Relaxed structures from a DFT study of these cases:
- (2,4-dimethylpentadienyl)(ethylcyclopentadienyl)ruthenium adsorbed on a full inhibitor layer of butylphosphonic acid (bound by BuPO3H2 → PC4H10O3* + ½ H2; 5.7 per nm²) on bare Ru(0001)
- the reaction [C4H10O3P]H* + Ru(EtCp)(dmpd) → [C4H10O3P]Ru(EtCp)* + Hdmpd (Ru(EtCp)(dmpd) = (2,4-dimethylpentadienyl)(ethylcyclopentadienyl)ruthenium) at a full inhibitor layer of butylphosphonic acid (bound by BuPO3H2 → PC4H10O3* + ½ H2; 5.7 per nm²) on bare Ru(0001)
- the reaction Ru(EtCp)(dmpd) → C14H19Ru* + H* (by C-H scission; Ru(EtCp)(dmpd) = (2,4-dimethylpentadienyl)(ethylcyclopentadienyl)ruthenium) at a full inhibitor layer of butylphosphonic acid (bound by BuPO3H2 → PC4H10O3* + ½ H2; 5.7 per nm²) on bare Ru(0001)
- (2,4-dimethylpentadienyl)(ethylcyclopentadienyl)ruthenium adsorbed on a full inhibitor layer of butylphosphonic acid (bound by BuPO3H2 → PC4H10O3* + ½ H2; 5.7 per nm²), less one molecule per cell, on bare Ru(0001)
- the reaction Ru(EtCp)(dmpd) → C14H19Ru* + H* (by C-H scission; Ru(EtCp)(dmpd) = (2,4-dimethylpentadienyl)(ethylcyclopentadienyl)ruthenium) at a full inhibitor layer of butylphosphonic acid (bound by BuPO3H2 → PC4H10O3* + ½ H2; 5.7 per nm²), less one molecule per cell, on bare Ru(0001)
- the reaction [C4H10O3P]H* + Ru(EtCp)(dmpd) → [C4H10O3P]Ru(EtCp)* + Hdmpd (Ru(EtCp)(dmpd) = (2,4-dimethylpentadienyl)(ethylcyclopentadienyl)ruthenium) at a full inhibitor layer of butylphosphonic acid (bound by BuPO3H2 → PC4H10O3* + ½ H2; 5.7 per nm²), less one molecule per cell, on bare Ru(0001)

They can include metastable forms and reference structures, such as a clean host or a free molecule. Learned potentials proposed many of the starting structures, and made any amorphous part.

A slab (C46H100O24P8Ru101), relaxed in r2SCAN+rVV10 with the first 50 atoms held:
279
Lattice="13.485 0 0 -6.7425 11.6784 0 0 0 35" pbc="T T F"
Ru 0 1.557 6
Ru 2.697 1.557 6
Ru 5.394 1.557 6
Ru 8.091 1.557 6
Ru 10.788 1.557 6
Ru -1.349 3.893 6
Ru 1.348 3.893 6
Ru 4.045 3.893 6
Ru 6.742 3.893 6
Ru 9.439 3.893 6
Ru -2.697 6.229 6
Ru 0 6.229 6
Ru 2.697 6.229 6
Ru 5.394 6.229 6
Ru 8.091 6.229 6
Ru -4.046 8.564 6
Ru -1.349 8.564 6
Ru 1.348 8.564 6
Ru 4.045 8.564 6
Ru 6.742 8.564 6
Ru -5.394 10.9 6
Ru -2.697 10.9 6
Ru 0 10.9 6
Ru 2.697 10.9 6
Ru 5.394 10.9 6
Ru 1.348 0.779 8.126
Ru 4.045 0.779 8.126
Ru 6.742 0.779 8.126
Ru 9.439 0.779 8.126
Ru 12.136 0.779 8.126
Ru 0 3.114 8.126
Ru 2.697 3.114 8.126
Ru 5.394 3.114 8.126
Ru 8.091 3.114 8.126
Ru 10.788 3.114 8.126
Ru -1.349 5.45 8.126
Ru 1.348 5.45 8.126
Ru 4.045 5.45 8.126
Ru 6.742 5.45 8.126
Ru 9.439 5.45 8.126
Ru -2.697 7.786 8.126
Ru 0 7.786 8.126
Ru 2.697 7.786 8.126
Ru 5.394 7.786 8.126
Ru 8.091 7.786 8.126
Ru -4.046 10.121 8.126
Ru -1.349 10.121 8.126
Ru 1.348 10.121 8.126
Ru 4.045 10.121 8.126
Ru 6.742 10.121 8.126
Ru 10.783 1.549 10.233
Ru 0.006 1.564 10.249
Ru -2.704 6.214 10.24
Ru 0.004 6.231 10.237
Ru -4.063 8.568 10.249
Ru -1.345 8.57 10.246
Ru 2.703 1.565 10.257
Ru 5.405 1.555 10.252
Ru 8.091 1.559 10.265
Ru -1.35 3.888 10.256
Ru 1.346 3.897 10.259
Ru 4.043 3.892 10.258
Ru 6.754 3.896 10.27
Ru 9.425 3.889 10.267
Ru 2.693 6.23 10.251
Ru 5.404 6.228 10.253
Ru 8.082 6.235 10.256
Ru 1.345 8.563 10.271
Ru 4.049 8.569 10.253
Ru 6.743 8.568 10.266
Ru -5.393 10.899 10.266
Ru -2.689 10.895 10.259
Ru 0.014 10.891 10.282
Ru 2.697 10.885 10.275
Ru 5.398 10.897 10.26
Ru -2.724 7.759 12.23
Ru 1.366 0.8 12.291
Ru 4.065 0.791 12.267
Ru 6.742 0.766 12.298
Ru 9.45 0.766 12.281
Ru 12.133 0.815 12.257
Ru -0.019 3.123 12.302
Ru 2.679 3.129 12.307
Ru 5.388 3.109 12.277
Ru 8.094 3.102 12.341
Ru 10.775 3.127 12.279
Ru -1.374 5.437 12.269
Ru 6.756 5.442 12.324
Ru 9.451 5.428 12.28
Ru 1.335 5.473 12.292
Ru 4.045 5.466 12.274
Ru -0.038 7.756 12.285
Ru 2.725 7.791 12.282
Ru 5.404 7.783 12.258
Ru 8.072 7.79 12.324
Ru -4.036 10.126 12.291
Ru -1.334 10.109 12.31
Ru 4.078 10.111 12.317
Ru 6.757 10.134 12.32
Ru 1.367 10.069 12.353
H 10.761 4.671 13.407
O 12.09 0.863 14.299
O 9.417 0.713 14.356
O 4.078 0.833 14.353
O -0.01 3.255 14.387
O 1.277 5.443 14.397
O 4.068 5.541 14.442
O -0.398 7.544 14.367
O -2.796 7.79 14.371
O -3.92 10.226 14.408
O 8.054 2.89 14.511
O 2.535 3.228 14.457
O 5.152 3.219 14.498
O 6.594 5.223 14.498
O 3.066 7.801 14.477
O 8.177 7.941 14.508
O -1.302 9.94 14.483
O 4.327 10.137 14.472
O 6.758 10.457 14.549
O 1.574 0.668 14.605
O 6.87 0.691 14.573
H 4.239 2.842 14.634
H -3.702 8.144 14.603
H -5.858 11.545 14.637
H 3.414 6.868 14.696
O 1.434 9.665 14.741
H 0.092 11.407 14.77
P 1.249 3.973 14.876
P -1.444 8.494 14.906
P 5.398 11.148 14.894
P -3.766 11.647 14.92
P 8.255 1.466 14.959
P 5.241 4.745 14.988
H 5.487 8.633 15.012
H 1.062 6.751 15.531
O 5.819 7.852 15.515
P 2.142 8.595 15.506
H 7.482 5.675 15.713
P 7.378 7.761 15.761
O 1.358 7.424 16.21
H -0.529 1.713 16.422
O 7.65 6.369 16.421
H 3.38 10.218 16.549
C 8.481 1.282 16.723
C 1.178 4.075 16.676
C -1.783 8.359 16.662
H -2.821 8.707 16.71
C -3.483 11.533 16.686
C 5.325 11.462 16.67
H 11.035 0.106 16.831
C 5.084 4.589 16.769
H -0.337 5.629 16.755
H 7.584 9.865 16.797
H -2.541 10.983 16.756
H 8.575 0.198 16.869
H 9.469 1.714 16.922
H 4.341 3.79 16.886
H -1.818 7.29 16.897
C 3.073 9.24 16.891
H -0.943 4.011 16.983
H 2.054 4.65 16.996
H 3.977 8.629 16.982
H 1.291 3.066 17.074
H 6.029 4.182 17.138
C 7.807 8.846 17.108
H -4.254 10.886 17.102
C -0.521 0.916 17.17
H 4.23 1.699 17.238
C -0.112 4.675 17.24
H 3.735 6.226 17.21
H -4.593 8.761 17.216
H 5.46 10.54 17.239
H 0.519 0.577 17.255
H 2.481 1.769 17.26
H 6.447 1.582 17.4
H -0.764 10.139 17.361
C 3.332 1.133 17.505
C 4.658 5.788 17.611
H 5.419 6.563 17.566
C 7.467 1.857 17.697
H 7.538 2.949 17.683
C -0.971 9.114 17.695
H 9.552 5.315 17.849
H -0.007 8.627 17.807
H 10.588 3.808 18.172
H 1.489 9.978 18.167
C 2.387 9.362 18.251
C 7.145 8.493 18.443
H 6.091 8.79 18.421
C 12.473 1.447 18.517
H 11.386 1.586 18.453
C 9.873 4.539 18.532
H 1.755 6.104 18.639
H 7.161 7.411 18.594
H 2.062 8.382 18.605
H -0.602 2.441 18.687
C -0.031 4.875 18.758
H 0.279 7.007 18.923
H -2.647 9.688 18.904
H 3.552 11.026 18.949
C 3.317 0.815 18.998
C -1.711 9.132 19.029
H 7.71 0.261 19.101
C 7.765 1.355 19.104
H 3.563 4.718 19.115
C 4.447 5.36 19.06
H 2.521 0.086 19.184
H 0.406 3.981 19.214
H -1.043 4.967 19.169
C 0.801 6.08 19.167
H 4.248 0.308 19.27
H -2.008 8.105 19.278
H 4.278 9.462 19.258
C 3.326 10.004 19.269
H 8.801 1.608 19.352
H 5.297 4.74 19.371
H -5.566 10.246 19.4
H 2.164 2.534 19.631
H -4.595 8.807 19.636
C 7.858 9.174 19.604
H 5.777 11.21 19.556
C 12.808 0.571 19.716
H 3.484 7.185 19.723
H 3.907 2.748 19.784
C 9.372 4.474 19.819
H 8.564 6.443 19.801
H 0.396 0.592 19.922
C 3.098 2.026 19.889
H -0.598 10.757 19.929
H 5.802 1.641 19.966
C 4.299 6.525 20.024
H 5.214 7.118 20.061
C 6.837 1.923 20.161
H 6.897 3.013 20.176
H 1.012 6.082 20.239
C -0.9 9.734 20.164
H 0.008 9.155 20.346
H 10.708 2.872 20.368
C 8.548 5.54 20.409
H 12.295 0.917 20.617
C 9.877 3.468 20.74
H 7.535 5.295 20.722
C 2.783 10.028 20.69
H 1.88 10.636 20.764
H 3.045 1.74 20.941
H -1.116 6.905 20.879
H 6.149 9.263 20.944
H 4.087 6.179 21.038
C 7.195 8.945 20.954
H 2.536 9.021 21.038
H -1.465 9.76 21.097
H 7.101 1.571 21.161
H 7.228 7.889 21.232
H 3.52 10.446 21.38
H -3.333 8.241 21.64
H 7.702 9.511 21.738
C -1.687 6.732 21.777
Ru 10.03 5.327 21.92
C 9.5 3.253 22.09
H 7.526 4.206 22.239
C -2.856 7.437 22.182
H 11.311 2.15 22.529
C 8.489 4.056 22.709
H -0.597 5.032 22.737
H 9.807 1.269 22.847
C -1.418 5.732 22.756
C 10.287 2.253 22.894
C -3.319 6.902 23.424
H 8.262 7.815 23.625
H 8.426 3.959 23.791
C -2.411 5.839 23.773
H 10.321 2.546 23.945
C 9.06 7.441 24.271
H -3.537 9.391 24.629
H -2.477 5.235 24.667
H 8.628 6.626 24.858
C -3.944 8.556 25.203
H -4.761 8.933 25.82
H -3.156 8.195 25.866

A slab (C46H100O24P8Ru101), relaxed in r2SCAN+rVV10 with the first 50 atoms held:
279
Lattice="13.485 0 0 -6.7425 11.6784 0 0 0 35" pbc="T T F"
Ru 0 1.557 6
Ru 2.697 1.557 6
Ru 5.394 1.557 6
Ru 8.091 1.557 6
Ru 10.788 1.557 6
Ru -1.349 3.893 6
Ru 1.348 3.893 6
Ru 4.045 3.893 6
Ru 6.742 3.893 6
Ru 9.439 3.893 6
Ru -2.697 6.229 6
Ru 0 6.229 6
Ru 2.697 6.229 6
Ru 5.394 6.229 6
Ru 8.091 6.229 6
Ru -4.046 8.564 6
Ru -1.349 8.564 6
Ru 1.348 8.564 6
Ru 4.045 8.564 6
Ru 6.742 8.564 6
Ru -5.394 10.9 6
Ru -2.697 10.9 6
Ru 0 10.9 6
Ru 2.697 10.9 6
Ru 5.394 10.9 6
Ru 1.348 0.779 8.126
Ru 4.045 0.779 8.126
Ru 6.742 0.779 8.126
Ru 9.439 0.779 8.126
Ru 12.136 0.779 8.126
Ru 0 3.114 8.126
Ru 2.697 3.114 8.126
Ru 5.394 3.114 8.126
Ru 8.091 3.114 8.126
Ru 10.788 3.114 8.126
Ru -1.349 5.45 8.126
Ru 1.348 5.45 8.126
Ru 4.045 5.45 8.126
Ru 6.742 5.45 8.126
Ru 9.439 5.45 8.126
Ru -2.697 7.786 8.126
Ru 0 7.786 8.126
Ru 2.697 7.786 8.126
Ru 5.394 7.786 8.126
Ru 8.091 7.786 8.126
Ru -4.046 10.121 8.126
Ru -1.349 10.121 8.126
Ru 1.348 10.121 8.126
Ru 4.045 10.121 8.126
Ru 6.742 10.121 8.126
Ru 0.002 1.559 10.247
Ru 5.401 1.554 10.246
Ru 10.785 1.552 10.234
Ru 0.007 6.231 10.241
Ru 2.698 1.563 10.257
Ru 8.092 1.564 10.26
Ru -1.352 3.893 10.253
Ru 1.346 3.896 10.26
Ru 4.039 3.893 10.257
Ru 6.756 3.896 10.268
Ru 9.428 3.894 10.271
Ru -2.703 6.228 10.262
Ru 2.693 6.231 10.263
Ru 5.403 6.226 10.258
Ru 8.084 6.231 10.257
Ru -4.051 8.56 10.261
Ru -1.349 8.567 10.256
Ru 1.351 8.56 10.265
Ru 4.045 8.56 10.256
Ru 6.742 8.56 10.261
Ru -5.394 10.898 10.261
Ru -2.691 10.896 10.257
Ru 0.01 10.897 10.261
Ru 2.704 10.889 10.257
Ru 5.394 10.896 10.256
Ru 1.354 0.786 12.293
Ru 4.06 0.788 12.271
Ru 6.742 0.773 12.288
Ru 9.443 0.758 12.271
Ru 12.121 0.801 12.265
Ru -0.03 3.11 12.286
Ru 2.673 3.125 12.31
Ru 5.388 3.107 12.263
Ru 8.105 3.1 12.343
Ru 10.778 3.13 12.279
Ru -1.372 5.443 12.278
Ru 6.758 5.434 12.335
Ru 9.455 5.44 12.294
Ru 1.327 5.464 12.301
Ru 4.051 5.452 12.288
Ru -2.7 7.781 12.293
Ru -0.017 7.77 12.285
Ru 2.716 7.794 12.313
Ru 5.401 7.777 12.259
Ru 8.083 7.782 12.315
Ru -4.035 10.132 12.287
Ru -1.314 10.133 12.296
Ru 1.372 10.104 12.289
Ru 4.063 10.094 12.309
Ru 6.742 10.116 12.301
H 10.764 4.685 13.412
O 9.338 0.601 14.336
O 12.011 0.811 14.325
O 4.035 0.85 14.38
O 5.243 3.132 14.442
O -0.067 3.183 14.353
O 2.498 3.195 14.426
O 1.2 5.367 14.406
O -0.225 7.666 14.363
O 8.187 7.936 14.402
O 4.281 10.052 14.449
O -3.921 10.26 14.432
O 1.487 0.657 14.474
O 8.133 2.863 14.508
O 6.621 5.162 14.53
O 4.11 5.436 14.464
O 3.062 7.696 14.542
O -2.639 8.082 14.521
O -1.104 10.1 14.466
O 6.812 0.754 14.572
H -3.317 8.823 14.617
O 6.694 10.437 14.593
H -6.093 11.239 14.594
H 4.504 2.498 14.66
H 3.446 6.766 14.675
H -0.123 11.477 14.781
P 2.849 0.046 14.901
P 1.195 3.883 14.861
P 5.265 11.103 14.922
P 8.236 1.427 14.961
P 5.284 4.636 15.008
P -1.189 8.661 14.959
H 5.666 8.355 15.087
H 1.169 6.468 15.529
O 1.577 9.546 15.473
H 7.709 5.561 15.649
P 7.619 7.648 15.742
O 6.027 7.719 15.735
P 2.28 8.292 15.811
O 8.028 6.251 16.3
O 1.44 7.057 16.306
H 12.415 1.716 16.469
C 2.951 0.052 16.702
C 8.521 1.269 16.724
C 1.128 3.887 16.659
H -5.558 9.758 16.68
C 5.152 11.32 16.703
H 9.562 1.605 16.812
C 5.07 4.38 16.782
H -0.364 5.457 16.808
C -1.253 8.576 16.758
H 8.526 0.188 16.912
H 4.774 1.138 16.886
H 3.353 2.157 16.897
H 3.979 4.349 16.879
H 4.284 8.992 16.921
H 4.078 11.336 16.918
H 1.231 2.847 16.981
H 5.417 3.36 16.964
H 2.022 4.419 16.998
H -0.693 7.681 17.038
H -2.298 8.367 17.008
C 8.164 8.752 17.027
H -3.338 10.785 17.01
H 1.933 0.052 17.099
H -0.974 3.854 17.113
H -4.231 8.673 17.069
C 12.561 0.924 17.208
C 3.41 8.414 17.199
H 5.562 10.437 17.2
H -1.231 10.697 17.211
H 0.158 0.768 17.267
C 3.754 1.213 17.274
C -0.119 4.509 17.295
H 3.749 7.393 17.399
H 0.312 9.908 17.386
H 7.597 3.064 17.484
H 5.503 6.346 17.604
C -0.756 9.774 17.56
H 6.65 1.595 17.75
C 7.667 2.004 17.748
H 6.733 5.151 17.922
C 5.653 5.296 17.857
H 6.466 8.593 18.35
H 10.969 1.634 18.438
C 7.557 8.489 18.405
C 2.739 8.991 18.449
H 2.676 10.082 18.359
H 10.502 4.447 18.49
H 1.71 8.631 18.533
C 12.021 1.365 18.563
H 1.991 5.747 18.581
H 9.672 6.094 18.645
H 7.75 7.457 18.715
C 3.756 1.215 18.803
C 0.067 4.737 18.8
H -0.953 2.282 18.865
H 0.641 6.819 18.851
H 1.591 1.346 19.035
C -1.038 9.569 19.044
C 8.281 1.873 19.142
H 9.247 2.384 19.136
C 10.029 5.19 19.123
C 1.054 5.849 19.131
H -5.487 10.481 19.085
H 3.889 0.189 19.16
H 4.624 1.777 19.16
H 2.438 2.885 19.182
C 5.03 5 19.217
H 3.958 5.227 19.188
H -2.123 9.565 19.21
H 8.489 0.815 19.342
H 0.401 3.804 19.266
H -0.899 4.978 19.253
H -0.697 8.568 19.332
C 2.501 1.82 19.415
H 5.104 3.927 19.422
C -5.373 9.452 19.449
H 4.927 11.064 19.389
H -4.293 9.286 19.544
H 4.547 8.886 19.6
H -0.663 11.62 19.621
C 12.139 0.331 19.671
C 3.494 8.606 19.713
H 3.481 7.515 19.8
H 0.713 10.548 19.838
H 13.183 0.124 19.914
C -0.372 10.613 19.922
H 7.315 3.537 20.111
H 1.292 5.874 20.195
H 5.599 6.856 20.184
H 6.45 2.006 20.311
C 7.44 2.464 20.259
C 5.704 5.781 20.335
H 6.773 5.565 20.371
H 2.495 1.715 20.502
H 11.099 3.216 20.471
C 9.868 4.991 20.483
H 11.651 0.674 20.584
H 6.377 9.513 20.749
C 7.448 9.308 20.81
H 9.33 7.014 20.914
H 2.929 10.315 20.927
C 2.928 9.223 20.983
H -0.633 10.488 20.975
C 10.461 3.819 21.113
H -0.486 7.304 21.053
H 7.924 2.327 21.228
H 7.571 8.298 21.204
H 1.899 8.897 21.153
H 5.278 5.538 21.312
C 9.35 6.03 21.387
H -5.61 10.004 21.534
H -2.598 8.892 21.763
H 8.421 5.83 21.913
H 3.515 8.933 21.857
C -0.705 6.896 22.028
H 0.54 5.029 22.105
H 12.158 2.193 22.357
Ru -2.378 5.465 22.426
C 10.395 3.442 22.48
C -0.175 5.687 22.577
C -2.341 8.765 22.82
H 10.684 1.347 22.859
C 11.242 2.287 22.943
C -1.6 7.474 22.982
H -1.659 9.589 23.068
H 8.625 4.516 23.203
C 9.646 4.222 23.413
H -4.285 8.06 23.449
H -4.102 9.822 23.507
C -3.594 8.873 23.679
C -0.724 5.523 23.88
H 11.512 2.409 23.993
C -1.609 6.624 24.125
H 9.819 3.986 24.46
H -0.512 4.719 24.568
H -3.351 8.82 24.741
H -2.183 6.78 25.025

A slab (C32H80O24P8Ru100), relaxed in r2SCAN+rVV10 with the first 50 atoms held:
244
Lattice="13.485 0 0 -6.7425 11.6784 0 0 0 30" pbc="T T F"
Ru 0 1.557 6
Ru 2.697 1.557 6
Ru 5.394 1.557 6
Ru 8.091 1.557 6
Ru 10.788 1.557 6
Ru -1.349 3.893 6
Ru 1.348 3.893 6
Ru 4.045 3.893 6
Ru 6.742 3.893 6
Ru 9.439 3.893 6
Ru -2.697 6.229 6
Ru 0 6.229 6
Ru 2.697 6.229 6
Ru 5.394 6.229 6
Ru 8.091 6.229 6
Ru -4.046 8.564 6
Ru -1.349 8.564 6
Ru 1.348 8.564 6
Ru 4.045 8.564 6
Ru 6.742 8.564 6
Ru -5.394 10.9 6
Ru -2.697 10.9 6
Ru 0 10.9 6
Ru 2.697 10.9 6
Ru 5.394 10.9 6
Ru 1.348 0.779 8.126
Ru 4.045 0.779 8.126
Ru 6.742 0.779 8.126
Ru 9.439 0.779 8.126
Ru 12.136 0.779 8.126
Ru 0 3.114 8.126
Ru 2.697 3.114 8.126
Ru 5.394 3.114 8.126
Ru 8.091 3.114 8.126
Ru 10.788 3.114 8.126
Ru -1.349 5.45 8.126
Ru 1.348 5.45 8.126
Ru 4.045 5.45 8.126
Ru 6.742 5.45 8.126
Ru 9.439 5.45 8.126
Ru -2.697 7.786 8.126
Ru 0 7.786 8.126
Ru 2.697 7.786 8.126
Ru 5.394 7.786 8.126
Ru 8.091 7.786 8.126
Ru -4.046 10.121 8.126
Ru -1.349 10.121 8.126
Ru 1.348 10.121 8.126
Ru 4.045 10.121 8.126
Ru 6.742 10.121 8.126
Ru -0.001 1.557 10.249
Ru 5.399 1.555 10.247
Ru 10.786 1.557 10.236
Ru -1.355 3.895 10.249
Ru 0.001 6.232 10.244
Ru 2.704 10.889 10.249
Ru 2.697 1.564 10.26
Ru 8.093 1.566 10.258
Ru 1.346 3.897 10.259
Ru 4.037 3.893 10.258
Ru 6.756 3.896 10.271
Ru 9.43 3.898 10.268
Ru -2.704 6.228 10.264
Ru 2.693 6.233 10.265
Ru 5.403 6.226 10.259
Ru 8.09 6.227 10.263
Ru -4.049 8.56 10.269
Ru -1.349 8.565 10.262
Ru 1.35 8.559 10.265
Ru 4.045 8.557 10.255
Ru 6.742 8.559 10.262
Ru -5.394 10.896 10.264
Ru -2.693 10.895 10.26
Ru 0.007 10.899 10.256
Ru 5.394 10.898 10.258
Ru 1.35 0.784 12.292
Ru 4.057 0.789 12.277
Ru 6.741 0.776 12.285
Ru 9.445 0.753 12.264
Ru 12.117 0.801 12.279
Ru -0.04 3.113 12.275
Ru 2.67 3.125 12.313
Ru 5.387 3.107 12.265
Ru 8.116 3.108 12.342
Ru 10.779 3.151 12.273
Ru -1.388 5.435 12.273
Ru 6.76 5.434 12.34
Ru 9.467 5.433 12.286
Ru 1.323 5.468 12.3
Ru 4.049 5.455 12.288
Ru -2.698 7.773 12.308
Ru -0.013 7.771 12.294
Ru 2.715 7.795 12.324
Ru 5.398 7.774 12.26
Ru 8.084 7.777 12.319
Ru -4.036 10.131 12.296
Ru -1.311 10.139 12.296
Ru 1.372 10.11 12.273
Ru 4.06 10.089 12.301
Ru 6.74 10.112 12.302
O 9.324 0.551 14.327
O -0.096 3.192 14.332
O 12 0.799 14.365
O 4.022 0.862 14.4
O 2.475 3.195 14.444
O 1.181 5.371 14.408
O -0.188 7.702 14.391
O 8.2 7.919 14.413
O 4.273 10.028 14.421
O 1.468 0.662 14.468
O 8.174 2.853 14.506
O 5.238 3.116 14.453
O 4.097 5.421 14.459
O -1.068 10.134 14.466
O -3.923 10.273 14.462
O 6.805 0.772 14.575
O 6.606 5.146 14.554
O 3.053 7.678 14.621
O -2.606 8.122 14.562
H -3.277 8.873 14.64
O 6.685 10.424 14.606
H -6.115 11.227 14.599
H 4.517 2.452 14.661
H 3.433 6.743 14.707
H -0.151 11.491 14.765
P 2.827 0.063 14.913
P 8.245 1.41 14.946
P 1.167 3.884 14.85
P 5.245 11.076 14.923
P 5.262 4.617 15.01
P -1.152 8.7 14.979
H 5.69 8.332 15.089
H 7.66 5.545 15.638
H 1.156 6.417 15.56
O 1.613 9.5 15.661
P 7.642 7.629 15.752
O 6.053 7.739 15.776
P 2.286 8.213 15.92
O 8.018 6.216 16.3
O 1.424 6.971 16.367
C 1.011 3.885 16.644
C 2.888 0.113 16.722
C 8.533 1.278 16.709
H -1.125 3.766 16.75
H -0.53 5.406 16.7
C 5.071 11.179 16.711
H 9.602 1.508 16.784
H 11.787 1.639 16.812
H 3.309 2.216 16.847
C 5.016 4.383 16.786
C -1.189 8.672 16.786
H -5.528 9.716 16.765
H 4.72 1.186 16.895
H 3.923 4.348 16.857
H 4.003 11.018 16.891
H 8.426 0.217 16.962
H 1.141 2.85 16.973
H 5.365 3.37 16.997
H -4.154 8.648 17
C 8.24 8.7 17.043
H 1.857 0.142 17.09
C -0.338 4.42 17.133
H 1.835 4.473 17.059
H -0.564 7.829 17.086
H -2.215 8.411 17.063
H 4.316 8.779 17.102
H 5.599 10.325 17.146
H -1.278 10.812 17.12
H -3.421 10.851 17.071
H -0.157 0.958 17.239
C 3.696 1.285 17.267
H 7.715 3.193 17.252
C 3.384 8.279 17.344
H 0.308 10.107 17.31
C 12.248 0.812 17.357
H 5.467 6.371 17.54
C -0.749 9.939 17.516
H 3.625 7.245 17.601
C 7.76 2.178 17.661
H 6.728 1.822 17.759
C 5.567 5.332 17.85
H 6.637 5.157 17.975
H 2.601 10.033 18.323
C 7.742 8.339 18.442
H 6.667 8.548 18.512
C 2.682 8.958 18.524
H 7.855 7.264 18.612
H 1.654 8.588 18.615
C -0.418 4.506 18.658
C 11.859 0.859 18.834
C 3.689 1.352 18.795
H 10.792 0.632 18.913
H 9.428 2.646 18.918
H 0.129 6.587 18.92
H 1.533 1.582 18.973
C 8.428 2.213 19.032
H -1.461 4.672 18.95
H 1.498 5.496 18.977
C -0.983 9.832 19.019
H 4.574 1.898 19.137
H 2.432 3.084 19.131
H -0.13 3.539 19.086
H 3.794 5.404 19.061
H 3.788 0.338 19.197
H 11.981 1.879 19.21
C 4.848 5.125 19.181
H -2.06 9.816 19.223
C 0.45 5.603 19.265
H -5.03 10.174 19.316
H 5.826 10.55 19.348
H 6.089 0.258 19.415
H 8.579 1.187 19.385
C 2.45 2.02 19.375
H 4.847 4.06 19.436
H -0.596 8.872 19.38
H -3.933 8.817 19.475
C -4.99 9.099 19.527
H 0.216 0.16 19.745
H 7.511 4.033 19.726
H 4.471 8.953 19.71
H 0.761 10.922 19.665
C 5.9 11.576 19.714
C 3.409 8.722 19.839
C -0.321 10.966 19.786
C 7.646 3.005 20.063
H 5.553 6.977 20.061
H 3.357 7.655 20.077
H 6.654 2.574 20.226
C 5.466 5.922 20.321
H 0.401 5.589 20.356
H 2.414 1.924 20.462
H 6.468 5.563 20.557
H 5.53 11.581 20.742
H 2.927 10.606 20.8
C 7.962 8.821 20.924
H -0.541 10.924 20.855
H 8.158 3.033 21.027
H 6.912 9.112 21.01
C 2.852 9.533 20.998
H 4.867 5.851 21.231
H 8.029 7.757 21.163
H 1.798 9.303 21.169
H -4.962 9.371 21.682
H 3.392 9.326 21.924
